Relaxed crystal structures

ZrGe2 (Cmcm), relaxed in PBEsol:
{"group": "Cmcm", "cell": {"a": 3.795, "b": 14.926, "c": 3.762}, "sites": [["Zr", "4c", 0, 0.1046, 0.25], ["Ge", "4c", 0, 0.4405, 0.25], ["Ge", "4c", 0, 0.7498, 0.25]]}

Ca2Pt6Si (C2/m), relaxed in r2SCAN:
{"group": "C2/m", "cell": {"a": 9.602, "b": 5.562, "c": 6.132, "beta": 104.56}, "sites": [["Ca", "4i", 0.3567, 0, 0.1429], ["Pt", "4i", 0.1162, 0, 0.6948], ["Pt", "8j", 0.1357, 0.2551, 0.3037], ["Si", "2a", 0, 0, 0]]}

Ca2Pt6Si (P63/mmc), relaxed in r2SCAN:
{"group": "P6_3/mmc", "cell": {"a": 5.485, "c": 25.097}, "sites": [["Ca", "4f", "1/3", "2/3", 0.0275], ["Ca", "4f", "1/3", "2/3", 0.1754], ["Pt", "2a", 0, 0, 0], ["Si", "4e", 0, 0, 0.1679], ["Pt", "4f", "1/3", "2/3", 0.8315], ["Pt", "6h", 0.8375, 0.675, 0.25], ["Pt", "12k", 0.8346, 0.6692, 0.0877]]}

La3Ni2Ge2 (Immm), relaxed in r2SCAN:
{"group": "Immm", "cell": {"a": 4.31, "b": 4.358, "c": 17.638}, "sites": [["La", "2a", 0, 0, 0], ["La", "4j", 0.5, 0, 0.1768], ["Ni", "4i", 0, 0, 0.4323], ["Ge", "4j", 0.5, 0, 0.3645]]}

La3Ni2Ge2 (Pbcm), relaxed in PBEsol:
{"group": "Pbcm", "cell": {"a": 5.64, "b": 8.13, "c": 12.875}, "sites": [["La", "8e", 0.1485, 0.3939, 0.097], ["La", "4d", 0.6588, 0.2456, 0.25], ["Ni", "8e", 0.3896, 0.0368, 0.0879], ["Ge", "4d", 0.1723, 0.097, 0.25], ["Ge", "4c", 0.6484, 0.25, 0]]}

La3Ni2Ge2 (Immm), relaxed in PBEsol:
{"group": "Immm", "cell": {"a": 4.258, "b": 4.288, "c": 17.454}, "sites": [["La", "2a", 0, 0, 0], ["La", "4j", 0.5, 0, 0.1781], ["Ni", "4i", 0, 0, 0.4319], ["Ge", "4j", 0.5, 0, 0.3646]]}

Ca3AgZn (P21/m), relaxed in r2SCAN:
{"group": "P2_1/m", "cell": {"a": 8.218, "b": 4.356, "c": 8.674, "beta": 110.96}, "sites": [["Ca", "2e", 0.082, 0.25, 0.2222], ["Ca", "2e", 0.3133, 0.25, 0.9238], ["Ca", "2e", 0.6389, 0.25, 0.4107], ["Ag", "2e", 0.6463, 0.25, 0.8064], ["Zn", "2e", 0.0494, 0.25, 0.5689]]}

Ca3AgZn (Pmc21), relaxed in r2SCAN:
{"group": "Pmc2_1", "cell": {"a": 4.398, "b": 8.087, "c": 8.055}, "sites": [["Ca", "2a", 0, 0.7507, 0], ["Ca", "2b", 0.5, 0.9181, 0.6677], ["Ca", "2b", 0.5, 0.581, 0.3317], ["Ag", "2a", 0, 0.133, 0.8819], ["Zn", "2a", 0, 0.3716, 0.12]]}

Ca3AgZn (P21/m), relaxed in revTPSS:
{"group": "P2_1/m", "cell": {"a": 8.189, "b": 4.34, "c": 8.623, "beta": 111.01}, "sites": [["Ca", "2e", 0.0783, 0.25, 0.2207], ["Ca", "2e", 0.315, 0.25, 0.9251], ["Ca", "2e", 0.6398, 0.25, 0.4116], ["Ag", "2e", 0.6474, 0.25, 0.8044], ["Zn", "2e", 0.0507, 0.25, 0.5705]]}
